Relaxed structures: Fm-3m LaSe(100) on I-43m Pd16S7(110)

6 cells of LaSe(100) on 2 of Pd16S7(110), with [011] along [001]; the film is strained by +4.1% and −1.8% in the plane and −0.2% along its normal. The learned potential PET-MAD placed the film on the substrate, for up to three pairs of terminations. DFT then relaxed up to 6 Å on each side of the interface, with the rest of the substrate held and the rest of the film rigid, and the same atoms of each slab alone.

The interface (24 La, 64 Pd, 28 S and 24 Se atoms), relaxed in r2SCAN+rVV10:
140
Lattice="5.1709 7.3128 0 -10.3418 7.3128 0 0 0 35.84" pbc="T T F"
S -0.801 2.208 6.636
S -5.098 3.763 6.577
S 2.658 3.763 6.577
S -7.996 7.3 6.636
S -0.24 7.3 6.636
S -3.386 9.521 6.636
Pd -2.921 3.132 6.785
Pd -6.42 5.606 6.782
Pd 1.336 5.606 6.782
Pd -5.506 10.444 6.785
Pd -1.923 5.687 6.946
Pd -4.341 7.395 6.949
Pd 3.416 7.395 6.949
Pd -4.508 13 6.946
Pd 0.663 0.944 8.112
Pd -1.922 8.257 8.112
Pd -0.401 3.869 8.193
Pd -6.561 8.222 8.193
Pd 1.195 8.222 8.193
Pd -2.986 11.182 8.193
Pd 2.203 3.114 8.725
S -3.388 6.177 8.668
S 4.368 6.177 8.668
Pd -0.382 10.427 8.725
Pd -3.027 3.994 9.349
Pd -5.568 5.788 9.347
Pd 2.188 5.788 9.347
Pd -5.613 11.307 9.349
S -0.008 5.434 9.819
S -5.214 9.116 9.817
S 2.543 9.116 9.817
S -2.593 12.746 9.819
Pd -0.433 2.133 10.355
Pd -8.185 7.617 10.354
Pd -0.429 7.617 10.354
Pd -3.019 9.446 10.355
Pd -3.012 6.708 10.869
Pd 4.744 6.708 10.869
S 1.774 2.511 10.97
S -0.812 9.824 10.97
Pd -1.324 4.563 11.437
Pd -5.598 7.586 11.437
Pd 2.158 7.586 11.437
Pd -3.909 11.876 11.437
Pd -4.571 4.505 11.539
Pd 3.185 4.505 11.539
Pd 0.593 9.243 12.944
Pd -1.825 10.955 12.944
Pd -1.323 1.851 13.005
Pd 0.777 3.653 13.039
S 1.788 5.923 13.011
Pd -0.408 6.64 12.963
Pd -8.156 6.682 13.004
S -2.6 7.293 13.011
S 5.167 7.308 12.978
Pd -3.946 9.141 12.964
Pd -7.157 9.261 13.039
S -5.356 10.972 13.01
S -2.667 3.726 13.108
S -5.94 6.04 13.107
Pd -4.608 4.451 14.476
Pd 2.174 7.555 14.574
Pd -3.943 11.879 14.572
Pd -1.242 4.601 14.735
Pd -5.589 7.672 14.736
S -0.884 9.722 14.671
Pd -7.182 11.773 14.654
S 1.782 2.519 14.878
Pd -3.051 6.652 15.12
Pd 4.73 6.688 15.088
Pd -0.405 7.603 15.502
Pd -3.04 9.464 15.503
Pd -0.369 2.103 15.573
Pd -8.234 7.665 15.572
S 2.579 9.031 16.288
S -2.684 12.753 16.283
S 0.003 5.529 16.513
S -5.128 9.154 16.516
Pd -3.096 3.862 16.672
Pd -5.667 5.675 16.672
Pd 2.252 5.874 16.877
Pd -5.547 11.389 16.881
Pd -0.459 10.304 16.957
S -3.5 6.017 17.341
Pd -8.111 10.46 17.26
S -5.85 13.659 17.358
Pd -1.978 8.172 17.615
Pd -0.753 3.462 17.884
Pd -6.824 7.751 17.885
Pd 1.066 8.208 17.87
Pd -9.632 8.313 17.898
Pd -2.944 11.055 17.868
La -5.152 3.676 19.442
La 0.975 4.926 19.37
La -6.017 9.869 19.373
La 3.439 8.406 19.501
La -3.557 13.354 19.504
La -2.644 7.222 19.803
Se -2.094 4.136 20.12
Se -5.738 6.713 20.12
Se 0.368 7.863 20.236
Se -9.005 9.198 20.192
Se -3.045 10.277 20.233
Se -6.49 12.754 20.346
Se 0.836 4.842 23.012
Se -2.617 7.26 23.016
Se 3.43 8.484 22.98
Se -6.047 9.709 23.011
Se -0.015 10.94 22.964
Se -3.479 13.369 22.98
La -2.161 4.196 23.114
La -5.657 6.668 23.114
La -9.066 9.107 23.117
La 0.418 7.893 23.155
La -3.031 10.332 23.154
La -6.492 12.748 23.199
Se -2.178 4.223 26.112
La 0.839 4.834 26.145
Se -5.625 6.661 26.112
La -2.609 7.272 26.145
Se 0.407 7.88 26.112
La 3.424 8.491 26.145
Se -9.073 9.098 26.112
La -6.056 9.709 26.145
Se -3.04 10.317 26.112
La -0.023 10.928 26.145
Se -6.487 12.755 26.112
La -3.47 13.366 26.145
La -2.181 4.224 29
La -5.629 6.661 29
La 0.404 7.88 29
La -9.076 9.099 29
La -3.043 10.318 29
La -6.49 12.755 29
Se 0.837 4.833 29.282
Se -2.61 7.27 29.282
Se 3.423 8.489 29.282
Se -6.057 9.708 29.282
Se -0.024 10.927 29.282
Se -3.472 13.364 29.282

The strained slab of Fm-3m LaSe(100) alone (24 La and 24 Se atoms), relaxed in r2SCAN+rVV10:
48
Lattice="5.1709 7.3128 0 -10.3418 7.3128 0 0 0 22.4" pbc="T T F"
Se -2.175 4.223 6.544
Se -5.622 6.66 6.544
Se 0.411 7.88 6.547
Se -9.07 9.097 6.544
Se -3.037 10.318 6.547
Se -6.484 12.754 6.547
La 0.838 4.832 6.827
La -2.606 7.27 6.828
La 3.427 8.492 6.828
La -6.058 9.706 6.828
La -0.023 10.93 6.827
La -3.471 13.366 6.828
La -2.175 4.224 9.68
Se 0.841 4.833 9.718
La -5.62 6.665 9.68
Se -2.605 7.269 9.718
La 0.411 7.882 9.682
Se 3.428 8.49 9.716
La -9.066 9.101 9.68
Se -6.053 9.709 9.718
La -3.04 10.315 9.682
Se -0.021 10.927 9.716
La -6.485 12.756 9.683
Se -3.468 13.363 9.717
Se -2.175 4.223 12.686
La 0.842 4.833 12.72
Se -5.622 6.66 12.686
La -2.605 7.271 12.72
Se 0.41 7.879 12.686
La 3.427 8.49 12.72
Se -9.07 9.098 12.686
La -6.053 9.709 12.72
Se -3.037 10.317 12.686
La -0.02 10.928 12.72
Se -6.484 12.754 12.686
La -3.467 13.365 12.72
La -2.178 4.223 15.574
La -5.625 6.661 15.574
La 0.407 7.88 15.574
La -9.073 9.098 15.574
La -3.04 10.317 15.574
La -6.487 12.755 15.574
Se 0.841 4.832 15.856
Se -2.607 7.27 15.856
Se 3.426 8.489 15.856
Se -6.054 9.707 15.856
Se -0.021 10.926 15.856
Se -3.468 13.364 15.856

The interface (24 La, 64 Pd, 28 S and 24 Se atoms), relaxed in r2SCAN+rVV10:
140
Lattice="5.1709 7.3128 0 -10.3418 7.3128 0 0 0 38.4" pbc="T T F"
Pd 0.542 0.77 7.653
Pd -0.457 3.764 7.713
Pd -6.637 8.133 7.711
Pd -2.044 8.082 7.653
Pd 1.119 8.133 7.711
Pd -3.043 11.077 7.713
S -3.376 6.198 7.931
S 4.38 6.198 7.931
Pd -8.204 10.328 8.335
Pd -0.448 10.328 8.335
Pd -3.035 4.003 8.602
Pd -5.559 5.784 8.605
Pd 2.197 5.784 8.605
Pd -5.621 11.316 8.602
S -2.552 1.847 8.996
S -7.755 5.52 9.002
S 0.001 5.52 9.002
S -5.137 9.16 8.996
Pd -0.41 2.081 9.812
Pd -8.245 7.624 9.811
Pd -0.488 7.624 9.811
Pd -2.995 9.394 9.812
Pd -3.087 6.606 10.219
Pd 4.67 6.606 10.219
S 1.755 2.487 10.5
S -0.83 9.8 10.5
Pd -1.269 4.587 10.692
Pd -5.594 7.652 10.685
Pd 2.162 7.652 10.685
Pd -3.854 11.899 10.692
Pd -4.621 4.433 10.826
Pd 3.136 4.433 10.826
S -2.728 3.682 12.287
Pd 0.748 3.666 12.348
S -5.972 5.975 12.282
S 1.785 5.975 12.282
S -2.616 7.279 12.33
S 5.14 7.279 12.33
Pd -7.136 9.239 12.343
Pd 0.62 9.239 12.343
S -5.314 10.995 12.287
Pd -1.838 10.979 12.348
Pd -1.329 1.842 12.352
Pd -8.175 6.679 12.351
Pd -0.419 6.679 12.351
Pd -3.914 9.155 12.352
Pd -4.571 4.505 13.802
Pd 3.185 4.505 13.802
Pd -1.324 4.563 13.903
Pd -5.598 7.586 13.903
Pd 2.158 7.586 13.903
Pd -3.909 11.876 13.903
S -0.773 9.877 14.329
S 1.801 2.55 14.353
Pd -3.012 6.71 14.451
Pd 4.755 6.726 14.502
Pd -0.403 7.681 14.914
Pd -2.967 9.494 14.915
Pd -0.368 2.139 15.029
Pd -8.203 7.681 15.027
S 0.042 5.521 15.43
S -5.152 9.191 15.431
S 2.621 9.048 15.545
S -2.685 12.801 15.544
Pd -3.01 3.881 16.024
Pd -5.68 5.771 16.025
Pd 2.213 5.822 16.072
Pd -5.593 11.34 16.071
Pd 2.221 3.144 16.513
S -3.492 6.032 16.575
Pd -0.43 10.365 16.557
S 4.392 6.211 16.742
Pd -0.358 4.032 17.079
Pd -2.014 8.124 17.092
Pd 1.202 8.182 17.111
Pd -6.425 8.322 17.079
Pd -3.032 11.175 17.11
Pd 0.715 1.016 17.448
Pd -1.994 5.63 18.466
Pd -4.373 7.311 18.466
Pd 3.453 7.573 18.549
Pd -4.356 13.095 18.549
S -0.33 7.292 18.604
S -3.364 9.435 18.603
Pd -3.056 3.035 18.712
S 2.663 3.772 18.726
Pd -6.47 5.449 18.712
S -0.764 2.553 18.766
Pd 1.305 5.684 18.762
S -7.687 7.451 18.766
Pd -5.423 10.442 18.762
S -0.179 10.724 18.83
La 1.412 2.009 20.546
La 4.014 5.688 20.556
La 0.753 8.505 20.809
La -2.587 10.866 20.807
La -1.855 4.575 20.919
La -5.422 7.098 20.919
Se 1.064 5.228 21.61
Se -2.289 7.746 21.637
Se -5.779 10.067 21.609
Se -1.485 1.424 21.758
Se -4.818 4.169 21.846
Se -8.517 6.396 21.757
Se 1.544 2.2 24.538
Se -1.89 4.634 24.52
Se -5.358 7.086 24.52
Se 0.679 8.291 24.516
Se -2.766 10.727 24.516
La -1.473 1.566 24.629
La 1.114 5.242 24.567
Se 4.111 5.829 24.562
La -8.389 6.456 24.628
La -2.332 7.687 24.564
La -5.785 10.121 24.567
La -4.917 4.032 24.686
Se -1.476 1.584 27.621
Se -4.923 4.022 27.621
Se 1.109 5.24 27.621
Se -8.371 6.459 27.621
Se -2.338 7.678 27.621
Se -5.785 10.116 27.621
La 1.541 2.195 27.654
La -1.906 4.632 27.654
La 4.126 5.851 27.654
La -5.354 7.07 27.654
La 0.679 8.289 27.654
La -2.768 10.726 27.654
La -1.479 1.584 30.509
La -4.926 4.022 30.509
La 1.106 5.241 30.509
La -8.374 6.46 30.509
La -2.341 7.678 30.509
La -5.788 10.116 30.509
Se 1.54 2.193 30.791
Se -1.908 4.631 30.791
Se 4.125 5.85 30.791
Se -5.355 7.069 30.791
Se 0.678 8.287 30.791
Se -2.769 10.725 30.791
